Relaxed structures from a DFT study of a Si vacancy near the interface of pseudomorphic Si0.5Ge0.5 on Si(001)

They can include metastable forms and reference structures, such as a clean host or a free molecule. Learned potentials proposed many of the starting structures, and made any amorphous part.

A periodic cell (Ge120Si359), relaxed in HSE06:
479
Lattice="12.174 12.174 0 -12.174 12.174 0 0 0 33.1968" pbc="T T T"
Si -0.587 1.819 0.677
Ge -1.834 5.473 0.668
Ge 1.831 6.671 0.715
Si -6.711 7.965 0.689
Si 5.463 7.971 0.688
Ge -3.058 9.161 0.703
Ge 9.114 9.168 0.704
Ge 0.628 10.31 0.699
Si -7.909 11.572 0.725
Si 4.271 11.573 0.728
Ge -4.266 12.77 0.691
Ge 7.908 12.773 0.696
Si -0.581 13.993 0.675
Si -9.134 15.196 0.732
Si 3.046 15.194 0.734
Si -5.504 16.442 0.671
Si 6.67 16.44 0.675
Ge -1.83 17.647 0.666
Ge 1.833 18.841 0.714
Ge 0.626 22.487 0.697
Ge 6.071 6.115 2.05
Ge 0.019 0.02 2.113
Ge -1.185 3.63 2.1
Si 2.408 4.816 2.11
Ge -6.102 6.11 2.056
Ge -2.388 7.317 2.136
Si 1.228 8.496 2.125
Si -7.283 9.763 2.093
Si 4.893 9.766 2.101
Si -3.695 10.96 2.124
Si 8.477 10.965 2.132
Ge 0.029 12.195 2.11
Si -8.528 13.38 2.109
Si 3.659 13.38 2.112
Ge -4.927 14.628 2.106
Ge 7.247 14.628 2.116
Ge -1.173 15.805 2.097
Si 2.417 16.99 2.112
Ge -2.387 19.495 2.128
Si 1.227 20.671 2.116
Si 0.618 4.262 3.517
Ge 4.223 5.48 3.495
Ge -4.277 6.727 3.533
Si -0.533 7.877 3.523
Ge -9.121 9.145 3.503
Ge 3.053 9.154 3.511
Si -5.494 10.361 3.505
Si 6.679 10.369 3.517
Ge -1.854 11.553 3.504
Ge 10.314 11.557 3.518
Si -10.316 12.787 3.514
Si 1.872 12.786 3.511
Si -6.737 13.964 3.51
Si 5.443 13.965 3.527
Ge -3.045 15.218 3.515
Ge 9.124 15.217 3.532
Si 0.632 16.436 3.52
Ge 4.229 17.649 3.507
Ge -4.277 18.91 3.522
Si -0.534 20.06 3.514
Ge 1.208 2.43 4.934
Si 0.027 6.064 4.896
Si 3.64 7.308 4.901
Si -4.894 8.564 4.894
Si 7.286 8.568 4.896
Ge -1.175 9.7 4.907
Si -9.72 10.995 4.895
Si 2.466 11.008 4.911
Si -6.1 12.169 4.885
Si 6.076 12.174 4.912
Ge 1.238 14.601 4.933
Ge -7.32 15.795 4.931
Si 0.036 18.251 4.879
Si 3.645 19.482 4.905
Ge -1.182 21.872 4.914
Ge -3.676 4.874 4.98
Ge -2.446 13.386 4.982
Ge 9.718 13.386 5.006
Ge 4.865 15.794 4.955
Ge -3.674 17.053 4.954
Si 3.02 3.064 6.346
Ge 1.846 6.66 6.326
Ge -6.702 7.908 6.296
Ge 5.469 7.911 6.282
Ge -3.051 9.084 6.313
Ge 0.644 10.423 6.345
Si -7.919 11.586 6.253
Si 4.26 11.601 6.29
Si -4.331 12.792 6.305
Si 7.841 12.79 6.345
Si -5.49 16.394 6.332
Ge -1.769 17.665 6.327
Ge 1.846 18.842 6.323
Ge -3.055 21.258 6.333
Ge 0.642 22.592 6.346
Si -0.601 1.817 6.386
Ge -1.773 5.478 6.362
Si -0.582 13.984 6.355
Si 3.037 15.231 6.375
Si 6.687 16.395 6.372
Si -1.171 3.626 7.744
Ge -7.332 9.787 7.7
Ge 4.85 9.777 7.707
Ge -3.627 10.989 7.698
Ge 8.548 10.982 7.736
Ge -8.551 13.38 7.693
Si -4.914 14.59 7.686
Si 7.259 14.588 7.737
Si -1.147 15.81 7.675
Ge -6.091 18.228 7.73
Si 0.006 0.041 7.795
Si 2.475 4.844 7.758
Si -2.456 7.284 7.766
Ge 1.201 8.526 7.752
Si 0.002 12.222 7.79
Ge 3.647 13.391 7.762
Si 2.465 17.027 7.755
Ge 6.081 18.234 7.767
Si -2.451 19.441 7.765
Ge 1.2 20.7 7.761
Ge -3.009 15.204 8.993
Si 4.276 5.429 9.149
Si -4.253 6.713 9.137
Ge -5.468 10.38 9.134
Si -1.816 11.56 9.127
Si -6.729 14.028 9.066
Ge 9.133 15.197 9.094
Si -4.262 18.846 9.115
Ge 0.646 4.244 9.181
Ge -0.66 7.921 9.198
Ge 3.042 9.14 9.194
Ge -9.136 9.167 9.202
Ge 6.699 10.352 9.164
Si 10.382 11.549 9.151
Si -10.353 12.803 9.163
Si 1.805 12.792 9.182
Si 5.478 14.034 9.165
Ge 0.628 16.409 9.158
Si 4.243 17.617 9.162
Ge -0.654 20.065 9.206
Ge -3.666 4.885 10.527
Si 2.402 10.989 10.547
Ge -6.065 12.278 10.524
Ge -2.476 13.391 10.507
Si -7.292 15.777 10.503
Si 4.816 15.81 10.55
Ge -3.67 16.993 10.479
Si 1.307 2.421 10.595
Si 0.036 6.093 10.573
Ge 3.68 7.236 10.585
Ge -4.869 8.529 10.575
Ge 7.326 8.468 10.57
Si -1.283 9.788 10.56
Si -9.75 11.03 10.556
Ge 6.116 12.224 10.589
Ge 9.754 13.362 10.565
Si 1.23 14.588 10.592
Si 0.012 18.222 10.585
Ge 3.649 19.434 10.595
Si -1.251 21.932 10.567
Ge 0.572 10.374 11.943
Si -4.387 13.224 11.934
Ge -5.334 15.914 11.913
Ge 0.602 22.559 11.945
Ge -0.549 1.839 11.979
Ge -1.825 5.566 11.954
Si 1.833 6.632 11.975
Si 5.556 7.711 11.974
Si -6.693 7.898 11.977
Si 9.134 9.175 11.967
Si -3.115 9.365 11.966
Ge 4.237 11.535 11.962
Ge -7.915 11.654 11.959
Si 7.949 12.793 12.018
Ge -0.639 13.986 11.976
Si -9.048 15.226 11.966
Si 3.031 15.194 11.968
Ge 6.654 16.398 11.961
Ge -1.85 17.62 11.952
Si 1.803 18.792 11.976
Ge 1.217 8.486 13.337
Ge 4.941 9.618 13.333
Ge -7.279 9.756 13.341
Si -3.714 11.277 13.318
Ge 1.218 20.659 13.341
Ge -1.218 3.703 13.409
Si 2.463 4.841 13.365
Ge -2.534 7.455 13.355
Si 8.606 10.988 13.36
Si -12.087 12.205 13.398
Si -0.045 12.165 13.387
Si 3.649 13.391 13.352
Si -8.242 13.534 13.388
Si 7.334 14.599 13.379
Ge -1.511 15.731 13.45
Si 2.332 16.972 13.372
Ge -6.013 17.959 13.371
Ge 6.012 18.249 13.416
Ge -2.491 19.492 13.365
Si -1.868 11.61 14.749
Ge 1.812 12.783 14.739
Ge -10.173 12.854 14.735
Si -3.072 3.078 14.775
Si 0.653 4.285 14.756
Si 4.259 5.407 14.79
Si -4.296 6.688 14.782
Ge -0.65 7.969 14.798
Ge 3.079 9.059 14.788
Ge 6.766 10.362 14.763
Ge -5.436 10.451 14.764
Si 10.424 11.583 14.753
Ge 5.478 13.997 14.772
Ge -6.249 14.168 14.842
Si 0.469 16.389 14.751
Si 4.145 17.604 14.79
Si -4.267 18.774 14.788
Ge -0.639 20.116 14.799
Ge 3.069 21.26 14.789
Si -3.511 15.089 14.855
Ge 1.249 2.478 16.189
Si -3.664 4.884 16.154
Ge 0.009 6.081 16.182
Si 3.682 7.228 16.18
Ge -4.862 8.533 16.174
Ge 7.317 8.461 16.177
Si -1.261 9.815 16.168
Ge 2.443 10.942 16.19
Ge -9.707 10.969 16.198
Si -6.053 12.218 16.238
Si 6.087 12.165 16.185
Ge -2.497 13.397 16.207
Ge 9.736 13.402 16.152
Ge 1.188 14.633 16.188
Si -7.269 15.849 16.228
Si 4.848 15.841 16.169
Si -3.699 17.003 16.211
Ge -0.018 18.226 16.189
Si 3.641 19.422 16.19
Si -1.22 21.965 16.182
Si -6.724 7.906 17.55
Si 6.683 16.451 17.521
Si -0.603 1.833 17.566
Si -1.853 5.459 17.551
Si 1.86 6.694 17.567
Si 5.458 7.892 17.571
Si -3.023 9.145 17.573
Si 0.566 10.36 17.552
Si -7.876 11.595 17.586
Si 4.287 11.57 17.569
Si 7.894 12.772 17.552
Si -0.638 14.015 17.59
Si -9.081 15.225 17.588
Si 3.059 15.232 17.562
Si -5.498 16.483 17.62
Si -1.865 17.608 17.57
Si 1.833 18.863 17.573
Si -3.016 21.305 17.555
Si 0.592 22.538 17.561
Si -4.274 12.74 17.65
Si -0.004 0.009 18.926
Si -1.225 3.651 18.92
Si 2.453 4.874 18.936
Si -6.086 6.091 18.909
Si -2.425 7.3 18.91
Si 1.211 8.528 18.902
Si -7.301 9.739 18.919
Si 4.866 9.734 18.919
Si 8.514 10.95 18.912
Si -0.017 12.178 18.927
Si -8.513 13.398 18.95
Si 3.654 13.398 18.916
Si -4.88 14.618 18.943
Si 7.295 14.619 18.892
Si 2.44 17.044 18.933
Si -2.433 19.469 18.912
Si 1.211 20.701 18.91
Si 6.079 6.115 18.978
Si -3.649 10.925 18.979
Si -1.233 15.824 18.955
Si 0.609 4.261 20.276
Si 4.255 5.489 20.318
Si -4.259 6.698 20.27
Si -0.601 7.902 20.275
Si -9.136 9.139 20.273
Si 3.031 9.141 20.274
Si -5.487 10.324 20.307
Si 6.694 10.341 20.279
Si -1.821 11.56 20.31
Si 10.339 11.566 20.276
Si -10.351 12.785 20.288
Si 1.822 12.789 20.273
Si -6.694 14.008 20.311
Si 5.48 14.011 20.272
Si -3.057 15.216 20.309
Si 9.119 15.214 20.27
Si 0.61 16.437 20.289
Si 4.268 17.657 20.282
Si -4.252 18.889 20.3
Si -0.607 20.078 20.276
Si 1.212 2.438 21.642
Si -3.654 4.87 21.631
Si 0.004 6.083 21.642
Si -1.209 9.726 21.647
Si -9.743 10.957 21.643
Si 2.429 10.964 21.638
Si 6.085 12.177 21.629
Si 9.729 13.391 21.635
Si 1.216 14.609 21.642
Si 4.873 15.83 21.641
Si 0.003 18.263 21.646
Si 3.652 19.485 21.635
Si -1.222 21.91 21.632
Si 3.639 7.322 21.652
Si -4.87 8.505 21.656
Si 7.307 8.533 21.657
Si -6.089 12.168 21.652
Si -2.44 13.389 21.66
Si -7.307 15.832 21.666
Si -3.654 17.053 21.655
Si -0.617 1.827 22.996
Si 3.035 3.046 23.009
Si -1.828 5.476 22.995
Si 1.82 6.701 23.01
Si -6.7 7.907 23.007
Si 5.474 7.92 23.005
Si -3.04 9.123 23.005
Si 9.134 9.137 23.008
Si 0.61 10.347 23.006
Si -7.918 11.564 23.005
Si 4.26 11.571 22.993
Si -4.265 12.776 23.013
Si 7.908 12.781 22.997
Si -0.608 14.002 23.007
Si 3.044 15.22 22.998
Si -5.478 16.442 23.016
Si 6.698 16.437 22.999
Si -1.823 17.656 23.008
Si 1.83 18.874 23
Si 0.602 22.521 22.997
Si -1.221 3.653 24.358
Si 2.431 4.873 24.366
Si 6.083 6.094 24.368
Si -2.434 7.298 24.363
Si 1.214 8.524 24.369
Si -7.306 9.737 24.361
Si 4.868 9.747 24.358
Si -3.652 10.949 24.366
Si 8.521 10.961 24.363
Si -0.002 12.174 24.363
Si 12.167 12.175 24.356
Si -8.527 13.392 24.362
Si 3.652 13.394 24.356
Si -4.869 14.608 24.366
Si 7.304 14.609 24.357
Si -1.216 15.829 24.366
Si 2.435 17.045 24.358
Si 6.084 18.256 24.365
Si -2.434 19.481 24.365
Si 1.214 20.698 24.359
Si 0.603 4.266 25.721
Si 4.258 5.479 25.724
Si -4.261 6.692 25.722
Si -0.612 7.915 25.726
Si -9.134 9.132 25.717
Si 3.044 9.134 25.719
Si -5.481 10.343 25.721
Si 6.694 10.349 25.719
Si -1.828 11.564 25.725
Si 10.345 11.569 25.723
Si -10.354 12.786 25.717
Si 1.826 12.787 25.717
Si -6.699 14 25.72
Si 5.478 14 25.715
Si -3.042 15.216 25.724
Si 9.129 15.216 25.719
Si 0.61 16.44 25.721
Si 4.259 17.647 25.721
Si -4.26 18.871 25.724
Si -0.609 20.09 25.724
Si 1.216 2.44 27.077
Si -3.654 4.865 27.081
Si -0.003 6.09 27.085
Si 3.648 7.306 27.077
Si -4.872 8.518 27.08
Si 7.303 8.523 27.079
Si -1.222 9.74 27.086
Si -9.741 10.96 27.073
Si 2.435 10.961 27.074
Si -6.089 12.172 27.076
Si 6.085 12.175 27.075
Si -2.435 13.39 27.085
Si 9.739 13.394 27.084
Si 1.219 14.613 27.077
Si -7.304 15.825 27.08
Si 4.87 15.822 27.079
Si -3.653 17.041 27.082
Si -0.001 18.265 27.084
Si 3.647 19.477 27.074
Si -1.22 21.917 27.082
Si -0.606 1.83 28.44
Si 3.043 3.047 28.437
Si -1.829 5.477 28.442
Si 1.825 6.701 28.441
Si -6.701 7.905 28.431
Si 5.475 7.907 28.433
Si -3.051 9.132 28.443
Si 9.126 9.134 28.441
Si 0.612 10.354 28.434
Si -7.916 11.566 28.433
Si 4.26 11.567 28.434
Si -4.267 12.782 28.438
Si 7.908 12.783 28.437
Si -0.604 14.001 28.439
Si 3.045 15.219 28.438
Si -5.478 16.43 28.442
Si 6.695 16.428 28.441
Si -1.827 17.651 28.441
Si 1.826 18.874 28.441
Si 0.611 22.528 28.434
Si -1.215 3.652 29.802
Si 2.439 4.875 29.798
Si 6.08 6.082 29.796
Si -2.446 7.302 29.798
Si 1.218 8.533 29.796
Si -7.307 9.734 29.783
Si 4.869 9.735 29.784
Si -3.657 10.961 29.801
Si 8.518 10.963 29.799
Si -12.162 12.18 29.797
Si 0.013 12.178 29.798
Si -8.525 13.393 29.794
Si 3.651 13.391 29.796
Si -4.876 14.602 29.805
Si 7.298 14.601 29.805
Si -1.214 15.824 29.8
Si 2.44 17.047 29.797
Si 6.078 18.254 29.794
Si -2.445 19.477 29.797
Si 1.218 20.707 29.795
Si -0.615 7.919 31.142
Si -5.492 10.347 31.15
Si 6.684 10.349 31.149
Si -1.819 11.573 31.146
Si 10.355 11.575 31.145
Si -0.614 20.093 31.142
Si 0.619 4.255 31.155
Si 4.26 5.48 31.169
Si -4.278 6.694 31.155
Si -9.125 9.134 31.154
Si 3.05 9.134 31.154
Si -10.337 12.782 31.167
Si 1.839 12.779 31.169
Si -6.71 14.002 31.164
Si 5.465 14.001 31.166
Si -3.043 15.21 31.155
Si 9.13 15.211 31.156
Si 0.621 16.426 31.153
Si 4.26 17.652 31.169
Si -4.276 18.87 31.157
Si 1.235 2.435 32.53
Si -3.693 4.854 32.501
Si 0.004 6.092 32.482
Si 3.669 7.32 32.518
Si -4.898 8.522 32.509
Si 7.277 8.525 32.509
Si -1.219 9.746 32.493
Si -9.7 10.959 32.523
Si 2.477 10.957 32.527
Si -6.12 12.164 32.511
Si 6.057 12.163 32.512
Si -2.405 13.395 32.516
Si 9.766 13.396 32.517
Si 1.24 14.608 32.53
Si -7.331 15.821 32.536
Si 4.846 15.82 32.536
Si -3.69 17.028 32.5
Si 0.007 18.264 32.479
Si 3.669 19.492 32.517
Si -1.22 21.922 32.492

A periodic cell (Ge120Si359, charge -1, net moment 1 μB), relaxed in HSE06:
479
Lattice="12.174 12.174 0 -12.174 12.174 0 0 0 33.1968" pbc="T T T"
Si -0.587 1.82 0.679
Ge -1.835 5.475 0.671
Ge 1.831 6.672 0.718
Si -6.711 7.967 0.69
Si 5.462 7.971 0.691
Ge -3.058 9.162 0.706
Ge 9.114 9.166 0.705
Ge 0.628 10.31 0.702
Si -7.908 11.574 0.727
Si 4.271 11.572 0.73
Ge -4.266 12.771 0.693
Ge 7.907 12.772 0.697
Si -0.581 13.993 0.676
Si -9.134 15.197 0.733
Si 3.046 15.195 0.736
Si -5.504 16.442 0.672
Si 6.671 16.442 0.677
Ge -1.83 17.647 0.667
Ge 1.833 18.842 0.715
Ge 0.626 22.488 0.699
Ge 0.019 0.02 2.115
Ge -1.185 3.63 2.102
Si 2.407 4.817 2.113
Ge -6.101 6.113 2.058
Ge 6.069 6.114 2.053
Ge -2.388 7.319 2.14
Si 1.227 8.497 2.13
Si -7.283 9.765 2.095
Si 4.892 9.766 2.104
Si -3.695 10.962 2.128
Si 8.476 10.964 2.133
Ge 0.028 12.195 2.114
Si -8.527 13.381 2.111
Si 3.658 13.381 2.114
Ge -4.928 14.629 2.109
Ge 7.247 14.629 2.116
Ge -1.174 15.804 2.099
Si 2.417 16.991 2.114
Ge -2.388 19.494 2.131
Si 1.227 20.671 2.118
Si 0.617 4.264 3.521
Ge 4.222 5.48 3.5
Ge -4.278 6.732 3.537
Si -0.534 7.88 3.529
Ge -9.121 9.147 3.504
Ge 3.053 9.154 3.518
Si -5.495 10.364 3.509
Si 6.679 10.366 3.52
Ge -1.854 11.556 3.51
Ge 10.313 11.556 3.52
Si -10.316 12.79 3.515
Si 1.871 12.787 3.514
Si -6.737 13.966 3.514
Si 5.443 13.966 3.529
Ge -3.046 15.218 3.52
Ge 9.123 15.218 3.534
Si 0.631 16.435 3.521
Ge 4.23 17.652 3.509
Ge -4.278 18.908 3.526
Si -0.535 20.06 3.515
Ge 1.208 2.432 4.937
Si 0.026 6.066 4.9
Si 3.64 7.307 4.909
Si -4.893 8.57 4.902
Si 7.283 8.565 4.901
Ge -1.178 9.703 4.916
Si -9.719 10.998 4.896
Si 2.463 11.009 4.917
Si -6.1 12.172 4.891
Si 6.076 12.173 4.912
Ge 1.237 14.601 4.936
Ge -7.321 15.795 4.938
Si 0.035 18.249 4.88
Si 3.648 19.486 4.909
Ge -1.185 21.87 4.916
Ge -3.678 4.877 4.98
Ge -2.448 13.387 4.989
Ge 9.716 13.385 5.006
Ge 4.865 15.796 4.956
Ge -3.676 17.051 4.961
Ge 1.844 6.66 6.333
Ge -6.702 7.917 6.304
Ge 5.471 7.903 6.293
Ge -3.055 9.095 6.327
Si -7.921 11.59 6.258
Si 4.263 11.598 6.29
Si -4.332 12.795 6.315
Si 7.84 12.789 6.346
Si -5.491 16.392 6.342
Ge -1.768 17.663 6.331
Ge 1.846 18.841 6.321
Ge -3.056 21.254 6.337
Ge 0.641 22.595 6.344
Si -0.604 1.819 6.386
Si 3.018 3.063 6.353
Ge -1.778 5.483 6.364
Ge 0.642 10.427 6.355
Si -0.582 13.986 6.361
Si 3.039 15.231 6.375
Si 6.686 16.399 6.374
Si -1.178 3.63 7.741
Ge -7.328 9.798 7.711
Ge 4.849 9.774 7.71
Ge -3.63 11 7.718
Ge 8.544 10.979 7.738
Ge -8.553 13.381 7.702
Si -4.915 14.59 7.7
Si 7.259 14.59 7.735
Si -1.148 15.81 7.683
Ge -6.091 18.219 7.747
Si 0.001 0.042 7.793
Si 2.472 4.843 7.764
Si -2.457 7.29 7.77
Ge 1.199 8.527 7.76
Si -0.001 12.227 7.802
Ge 3.651 13.39 7.759
Si 2.468 17.028 7.755
Ge 6.083 18.239 7.77
Si -2.454 19.436 7.77
Ge 1.201 20.701 7.754
Ge -3.007 15.205 9.007
Si -4.254 6.722 9.143
Si -6.733 14.027 9.08
Ge 9.129 15.2 9.093
Si -4.255 18.832 9.131
Ge 0.634 4.245 9.178
Si 4.271 5.415 9.164
Ge -0.664 7.929 9.206
Ge 3.044 9.136 9.201
Ge -9.14 9.167 9.197
Ge 6.698 10.345 9.17
Ge -5.474 10.404 9.16
Si 10.378 11.548 9.151
Si -1.819 11.581 9.15
Si -10.361 12.802 9.164
Si 1.815 12.792 9.18
Si 5.481 14.033 9.163
Ge 0.635 16.41 9.16
Si 4.246 17.62 9.163
Ge -0.651 20.068 9.199
Ge -3.663 4.891 10.528
Si 2.403 10.988 10.549
Ge -2.485 13.408 10.544
Si -7.3 15.765 10.527
Si 4.826 15.811 10.547
Ge -3.665 16.983 10.506
Si 1.288 2.423 10.591
Si 0.033 6.096 10.575
Ge 3.68 7.229 10.592
Ge -4.865 8.541 10.582
Ge 7.321 8.458 10.575
Si -1.286 9.797 10.568
Si -9.761 11.023 10.553
Ge 6.111 12.222 10.589
Ge -6.068 12.3 10.566
Ge 9.744 13.362 10.562
Si 1.247 14.587 10.589
Si 0.025 18.233 10.579
Ge 3.657 19.441 10.593
Si -1.258 21.928 10.564
Ge 0.574 10.377 11.947
Ge -5.332 15.885 11.939
Ge 0.589 22.555 11.943
Ge -0.565 1.836 11.979
Ge -1.826 5.572 11.959
Si 1.83 6.628 11.978
Si 5.557 7.692 11.985
Si -6.689 7.906 11.979
Si 9.129 9.169 11.967
Si -3.118 9.387 11.98
Ge 4.237 11.53 11.966
Ge -7.947 11.658 11.965
Si 7.942 12.79 12.018
Si -4.4 13.277 11.991
Ge -0.612 14.004 11.978
Si -9.078 15.205 11.971
Si 3.048 15.196 11.967
Ge 6.661 16.402 11.963
Ge -1.82 17.621 11.952
Si 1.816 18.798 11.975
Ge 1.217 8.486 13.337
Ge 4.933 9.604 13.334
Ge -7.281 9.764 13.34
Si -3.721 11.302 13.337
Ge 1.219 20.66 13.342
Ge -1.222 3.704 13.409
Si 2.459 4.834 13.363
Ge -2.527 7.469 13.357
Si 8.579 10.976 13.359
Si -12.148 12.185 13.398
Si -0.042 12.172 13.387
Si 3.654 13.39 13.353
Si -8.361 13.498 13.418
Si 7.334 14.599 13.38
Si 2.396 16.992 13.371
Ge -6.009 17.937 13.386
Ge 6.039 18.261 13.415
Ge -2.486 19.486 13.362
Ge -1.373 15.776 13.47
Ge -10.262 12.826 14.731
Ge 1.817 12.785 14.741
Ge -6.342 14.13 14.713
Si -3.364 15.129 14.745
Si -3.074 3.079 14.777
Si 0.649 4.282 14.758
Si 4.255 5.382 14.797
Si -4.28 6.7 14.786
Ge -0.645 7.974 14.802
Ge 3.076 9.05 14.791
Ge 6.751 10.349 14.766
Ge -5.451 10.47 14.774
Si -1.862 11.624 14.756
Si 10.383 11.568 14.755
Ge 5.481 13.995 14.775
Si 0.564 16.419 14.75
Si 4.186 17.618 14.792
Si -4.254 18.758 14.792
Ge -0.637 20.112 14.8
Ge 3.069 21.264 14.79
Ge 1.234 2.47 16.192
Si -3.661 4.888 16.155
Ge 0.009 6.081 16.181
Si 3.683 7.213 16.175
Ge 7.319 8.448 16.173
Ge -4.863 8.546 16.171
Si -1.258 9.823 16.166
Ge 2.445 10.939 16.189
Ge -9.722 10.967 16.202
Si 6.085 12.159 16.186
Si -6.108 12.255 16.209
Ge -2.477 13.44 16.183
Ge 9.728 13.399 16.154
Ge 1.207 14.638 16.192
Si -7.285 15.784 16.191
Si 4.86 15.843 16.172
Si -3.653 16.972 16.179
Ge 0 18.229 16.193
Si 3.65 19.428 16.192
Si -1.227 21.959 16.183
Si 6.69 16.452 17.524
Si -0.613 1.834 17.57
Si -1.851 5.462 17.552
Si 1.86 6.689 17.567
Si -6.719 7.912 17.553
Si 5.459 7.879 17.565
Si -3.023 9.155 17.569
Si 0.569 10.362 17.553
Si -7.881 11.587 17.584
Si 4.287 11.565 17.57
Si -4.289 12.764 17.592
Si 7.889 12.77 17.555
Si -0.627 14.012 17.587
Si -9.086 15.225 17.582
Si 3.072 15.23 17.567
Si -5.49 16.45 17.557
Si -1.859 17.612 17.565
Si 1.842 18.869 17.577
Si -3.019 21.297 17.557
Si 0.585 22.532 17.565
Si -0.007 0.007 18.926
Si -1.23 3.652 18.924
Si 2.447 4.866 18.935
Si -6.084 6.093 18.909
Si -2.426 7.307 18.906
Si 1.213 8.527 18.899
Si -7.308 9.739 18.922
Si 4.869 9.724 18.914
Si 8.514 10.945 18.911
Si -3.658 10.955 18.944
Si -0.007 12.182 18.928
Si -8.52 13.395 18.943
Si 3.661 13.394 18.919
Si -4.878 14.617 18.921
Si 7.296 14.618 18.895
Si -1.225 15.825 18.948
Si 2.446 17.044 18.934
Si -6.085 18.254 18.94
Si -2.425 19.465 18.913
Si 1.212 20.701 18.918
Si 0.606 4.262 20.278
Si 4.263 5.48 20.299
Si -4.257 6.702 20.269
Si -0.601 7.904 20.272
Si -9.136 9.137 20.28
Si 3.034 9.137 20.271
Si -5.483 10.334 20.291
Si 6.694 10.336 20.277
Si -1.828 11.567 20.292
Si 10.337 11.564 20.277
Si -10.353 12.785 20.287
Si 1.829 12.785 20.277
Si -6.693 14.007 20.295
Si 5.483 14.008 20.276
Si -3.056 15.215 20.293
Si 9.117 15.215 20.274
Si 0.613 16.436 20.288
Si 4.272 17.657 20.285
Si -4.255 18.875 20.282
Si -0.606 20.078 20.28
Si 1.21 2.437 21.642
Si -3.655 4.873 21.632
Si 0.001 6.085 21.641
Si 3.646 7.312 21.64
Si -4.869 8.514 21.646
Si 7.307 8.521 21.645
Si -1.214 9.733 21.636
Si -9.744 10.959 21.644
Si 2.435 10.96 21.638
Si -6.088 12.171 21.642
Si 6.088 12.172 21.629
Si 9.729 13.39 21.637
Si 1.219 14.608 21.642
Si 4.874 15.829 21.643
Si -3.653 17.048 21.645
Si 0.005 18.26 21.648
Si 3.652 19.484 21.639
Si -1.221 21.91 21.634
Si -2.44 13.391 21.65
Si -7.305 15.828 21.656
Si -0.617 1.827 22.997
Si 3.037 3.045 23.003
Si -1.829 5.478 22.996
Si 1.825 6.698 23.002
Si -6.697 7.911 23.003
Si 5.476 7.916 22.999
Si -3.04 9.126 23
Si 9.132 9.131 23.003
Si 0.608 10.347 22.998
Si -7.915 11.567 23.001
Si 4.263 11.568 22.994
Si -4.264 12.777 23.006
Si 7.909 12.779 22.998
Si -0.609 14.001 23.002
Si 3.045 15.219 22.999
Si -5.477 16.439 23.008
Si 6.699 16.438 23.001
Si -1.825 17.652 23.003
Si 1.83 18.872 23.003
Si 0.603 22.522 22.999
Si -1.221 3.653 24.358
Si 2.432 4.872 24.361
Si 6.084 6.091 24.363
Si -2.435 7.301 24.361
Si 1.215 8.524 24.36
Si -7.305 9.74 24.358
Si 4.87 9.742 24.356
Si -3.652 10.952 24.361
Si 8.521 10.956 24.361
Si -0.002 12.173 24.359
Si 12.168 12.175 24.358
Si -8.525 13.393 24.36
Si 3.653 13.392 24.355
Si -4.869 14.608 24.362
Si 7.305 14.608 24.357
Si -1.216 15.827 24.363
Si 2.436 17.044 24.36
Si 6.085 18.26 24.363
Si -2.433 19.478 24.362
Si 1.215 20.698 24.36
Si 0.605 4.266 25.718
Si 4.259 5.478 25.72
Si -4.261 6.693 25.721
Si -0.611 7.915 25.722
Si -9.132 9.132 25.716
Si 3.043 9.133 25.715
Si -5.48 10.344 25.718
Si 6.695 10.346 25.718
Si -1.828 11.564 25.721
Si 10.345 11.567 25.722
Si -10.352 12.787 25.716
Si 1.826 12.786 25.715
Si -6.697 14 25.717
Si 5.479 14 25.715
Si -3.042 15.215 25.722
Si 9.13 15.215 25.72
Si 0.609 16.439 25.721
Si 4.26 17.649 25.721
Si -4.26 18.869 25.721
Si -0.609 20.089 25.723
Si 1.216 2.441 27.076
Si -3.654 4.865 27.081
Si -0.002 6.09 27.082
Si 3.648 7.305 27.074
Si -4.872 8.519 27.079
Si 7.303 8.521 27.078
Si -1.22 9.74 27.083
Si -9.74 10.96 27.072
Si 2.436 10.96 27.072
Si -6.089 12.173 27.074
Si 6.086 12.174 27.074
Si -2.434 13.39 27.083
Si 9.739 13.392 27.083
Si 1.219 14.612 27.077
Si -7.303 15.825 27.078
Si 4.871 15.823 27.078
Si -3.653 17.04 27.081
Si -0.001 18.264 27.083
Si 3.648 19.478 27.073
Si -1.22 21.915 27.082
Si -0.605 1.829 28.439
Si 3.044 3.048 28.437
Si -1.828 5.477 28.441
Si 1.825 6.701 28.44
Si -6.7 7.906 28.431
Si 5.474 7.907 28.432
Si -3.049 9.132 28.442
Si 9.125 9.133 28.441
Si 0.612 10.354 28.433
Si -7.915 11.567 28.433
Si 4.26 11.567 28.433
Si -4.266 12.782 28.437
Si 7.908 12.783 28.437
Si -0.604 14 28.438
Si 3.046 15.219 28.438
Si -5.478 16.429 28.441
Si 6.695 16.428 28.442
Si -1.828 17.651 28.441
Si 1.826 18.874 28.441
Si 0.611 22.528 28.434
Si -1.215 3.651 29.801
Si 2.439 4.875 29.798
Si 6.079 6.082 29.796
Si -2.446 7.302 29.797
Si 1.218 8.533 29.795
Si -7.307 9.735 29.783
Si 4.868 9.735 29.784
Si -3.656 10.961 29.801
Si 8.518 10.962 29.8
Si -12.162 12.179 29.797
Si 0.013 12.178 29.799
Si -8.524 13.393 29.794
Si 3.651 13.391 29.796
Si -4.875 14.601 29.804
Si 7.299 14.602 29.805
Si -1.214 15.824 29.8
Si 2.441 17.048 29.797
Si 6.079 18.255 29.795
Si -2.445 19.476 29.797
Si 1.218 20.707 29.795
Si -0.614 7.919 31.143
Si -5.491 10.348 31.15
Si 6.684 10.349 31.149
Si -1.818 11.573 31.147
Si 10.355 11.575 31.146
Si -0.614 20.093 31.143
Si 0.619 4.255 31.156
Si 4.259 5.48 31.17
Si -4.278 6.695 31.156
Si -9.124 9.134 31.154
Si 3.05 9.135 31.154
Si -10.337 12.782 31.168
Si 1.839 12.779 31.17
Si -6.71 14.002 31.165
Si 5.465 14.001 31.167
Si -3.043 15.21 31.155
Si 9.13 15.211 31.157
Si 0.621 16.427 31.154
Si 4.26 17.653 31.169
Si -4.277 18.87 31.157
Si 1.235 2.435 32.531
Si -3.692 4.855 32.503
Si 0.004 6.092 32.484
Si 3.668 7.321 32.52
Si -4.897 8.523 32.51
Si 7.276 8.525 32.511
Si -1.219 9.746 32.495
Si -9.7 10.959 32.524
Si 2.477 10.957 32.528
Si -6.12 12.164 32.512
Si 6.057 12.163 32.513
Si -2.405 13.395 32.517
Si 9.766 13.395 32.517
Si 1.24 14.609 32.531
Si -7.331 15.821 32.536
Si 4.846 15.821 32.538
Si -3.69 17.028 32.501
Si 0.006 18.264 32.48
Si 3.67 19.493 32.518
Si -1.22 21.922 32.493
